Relaxed structures from a DFT study of Pb on Ir's site at the coherent twin boundary on (111) in Ir (Fm-3m)

They can include metastable forms and reference structures, such as a clean host or a free molecule. Learned potentials proposed many of the starting structures, and made any amorphous part.

A guest at one site (Ir191Pb), relaxed in r2SCAN:
192
Lattice="8.1569 -4.7094 0 0 9.4187 0 0 0 35.5277" pbc="T T T"
Ir 4.078 -2.355 -0.003
Ir 6.768 -2.304 -0.003
Pb 0 0 -0.003
Ir 2.777 0 -0.003
Ir 5.438 0 -0.003
Ir 6.768 2.304 -0.003
Ir 1.389 2.405 -0.003
Ir 4.078 2.355 -0.003
Ir 0 4.709 -0.003
Ir 2.719 4.709 -0.003
Ir 5.379 4.709 -0.003
Ir 1.389 7.013 -0.003
Ir 5.444 -3.143 2.221
Ir 4.083 -0.787 2.229
Ir 6.797 -0.78 2.229
Ir 2.713 1.566 2.221
Ir 5.434 1.567 2.229
Ir 1.36 3.93 2.229
Ir 4.074 3.922 2.229
Ir 0 6.286 2.221
Ir 2.723 6.276 2.229
Ir 1.394 -0.805 2.285
Ir 0 1.609 2.285
Ir 6.763 3.905 2.285
Ir 6.795 -3.923 4.46
Ir 2.73 -1.576 4.473
Ir 5.442 -1.57 4.452
Ir 1.361 0.786 4.46
Ir 4.076 0.781 4.452
Ir 6.795 0.789 4.452
Ir 2.715 3.14 4.452
Ir 5.427 3.133 4.473
Ir 0 3.152 4.473
Ir 1.362 5.498 4.452
Ir 4.081 5.49 4.452
Ir 0 7.847 4.46
Ir 4.078 -2.354 6.658
Ir 6.796 -2.355 6.668
Ir 0 0 6.662
Ir 2.719 0.001 6.668
Ir 5.438 0 6.663
Ir 1.361 2.354 6.668
Ir 4.079 2.355 6.658
Ir 6.798 2.354 6.668
Ir 0 4.708 6.658
Ir 2.719 4.709 6.663
Ir 5.438 4.711 6.668
Ir 1.359 7.063 6.668
Ir 5.439 -3.14 8.889
Ir 1.36 -0.785 8.89
Ir 4.079 -0.786 8.892
Ir 6.798 -0.784 8.892
Ir 0 1.57 8.89
Ir 2.718 1.569 8.889
Ir 5.436 1.57 8.892
Ir 1.359 3.926 8.892
Ir 4.077 3.923 8.892
Ir 6.797 3.924 8.89
Ir 0 6.281 8.889
Ir 2.72 6.279 8.892
Ir 4.079 -2.355 11.116
Ir 6.798 -2.354 11.117
Ir 0 0 11.117
Ir 2.719 -0.001 11.117
Ir 5.438 0 11.116
Ir 1.359 2.355 11.117
Ir 4.078 2.354 11.116
Ir 6.796 2.355 11.117
Ir 0 4.71 11.116
Ir 2.719 4.709 11.116
Ir 5.438 4.708 11.117
Ir 1.36 7.064 11.117
Ir 6.797 -3.925 13.322
Ir 2.719 -1.57 13.323
Ir 5.437 -1.57 13.322
Ir 1.359 0.785 13.322
Ir 4.079 0.785 13.322
Ir 6.798 0.784 13.322
Ir 0 3.14 13.323
Ir 2.719 3.14 13.322
Ir 5.437 3.139 13.323
Ir 1.359 5.494 13.322
Ir 4.078 5.495 13.322
Ir 0 7.849 13.322
Ir 5.438 -3.14 15.543
Ir 1.36 -0.785 15.543
Ir 4.078 -0.785 15.543
Ir 6.798 -0.785 15.543
Ir 0 1.57 15.543
Ir 2.719 1.57 15.543
Ir 5.438 1.57 15.543
Ir 1.359 3.925 15.543
Ir 4.079 3.924 15.543
Ir 6.797 3.924 15.543
Ir 0 6.28 15.543
Ir 2.719 6.279 15.543
Ir 4.078 -2.355 17.76
Ir 6.797 -2.355 17.76
Ir 0 0 17.76
Ir 2.719 0 17.76
Ir 5.438 0 17.76
Ir 1.36 2.355 17.76
Ir 4.078 2.355 17.76
Ir 6.797 2.355 17.76
Ir 0 4.709 17.76
Ir 2.719 4.709 17.76
Ir 5.438 4.709 17.76
Ir 1.36 7.064 17.76
Ir 6.797 -3.924 19.978
Ir 2.719 -1.57 19.978
Ir 5.438 -1.57 19.978
Ir 1.36 0.785 19.978
Ir 4.078 0.785 19.978
Ir 6.798 0.785 19.978
Ir 0 3.139 19.978
Ir 2.719 3.139 19.978
Ir 5.438 3.14 19.978
Ir 1.359 5.494 19.978
Ir 4.079 5.495 19.978
Ir 0 7.849 19.978
Ir 5.437 -3.139 22.197
Ir 1.359 -0.785 22.198
Ir 4.079 -0.785 22.198
Ir 6.798 -0.784 22.198
Ir 0 1.57 22.198
Ir 2.719 1.57 22.197
Ir 5.437 1.57 22.198
Ir 1.359 3.925 22.198
Ir 4.078 3.924 22.198
Ir 6.797 3.925 22.198
Ir 0 6.279 22.197
Ir 2.719 6.279 22.198
Ir 4.078 -2.354 24.405
Ir 6.796 -2.355 24.403
Ir 0 0 24.404
Ir 2.719 0.001 24.403
Ir 5.438 0 24.405
Ir 1.36 2.354 24.403
Ir 4.079 2.355 24.405
Ir 6.798 2.354 24.403
Ir 0 4.709 24.405
Ir 2.719 4.709 24.405
Ir 5.438 4.71 24.403
Ir 1.359 7.063 24.403
Ir 6.797 -3.924 26.631
Ir 2.718 -1.569 26.632
Ir 5.436 -1.57 26.629
Ir 1.36 0.785 26.631
Ir 4.079 0.786 26.629
Ir 6.798 0.784 26.629
Ir 0 3.138 26.632
Ir 2.72 3.14 26.629
Ir 5.439 3.14 26.632
Ir 1.359 5.493 26.629
Ir 4.077 5.495 26.629
Ir 0 7.849 26.631
Ir 4.079 -2.355 28.863
Ir 6.798 -2.354 28.853
Ir 0 0 28.858
Ir 2.719 -0.001 28.853
Ir 5.438 0 28.858
Ir 1.359 2.356 28.853
Ir 4.078 2.354 28.863
Ir 6.796 2.355 28.853
Ir 0 4.71 28.863
Ir 2.719 4.709 28.858
Ir 5.438 4.708 28.853
Ir 1.361 7.064 28.853
Ir 5.427 -3.133 31.048
Ir 2.73 1.576 31.048
Ir 0 6.267 31.048
Ir 1.361 -0.786 31.06
Ir 4.076 -0.781 31.069
Ir 6.795 -0.789 31.069
Ir 0 1.572 31.06
Ir 5.442 1.57 31.069
Ir 1.362 3.921 31.069
Ir 4.081 3.928 31.069
Ir 6.795 3.923 31.06
Ir 2.715 6.279 31.069
Ir 6.763 -3.905 33.236
Ir 1.394 0.805 33.236
Ir 0 7.809 33.236
Ir 2.713 -1.566 33.3
Ir 5.434 -1.567 33.292
Ir 4.083 0.787 33.292
Ir 6.797 0.78 33.292
Ir 0 3.132 33.3
Ir 2.723 3.143 33.292
Ir 5.444 3.143 33.3
Ir 1.36 5.489 33.292
Ir 4.074 5.496 33.292
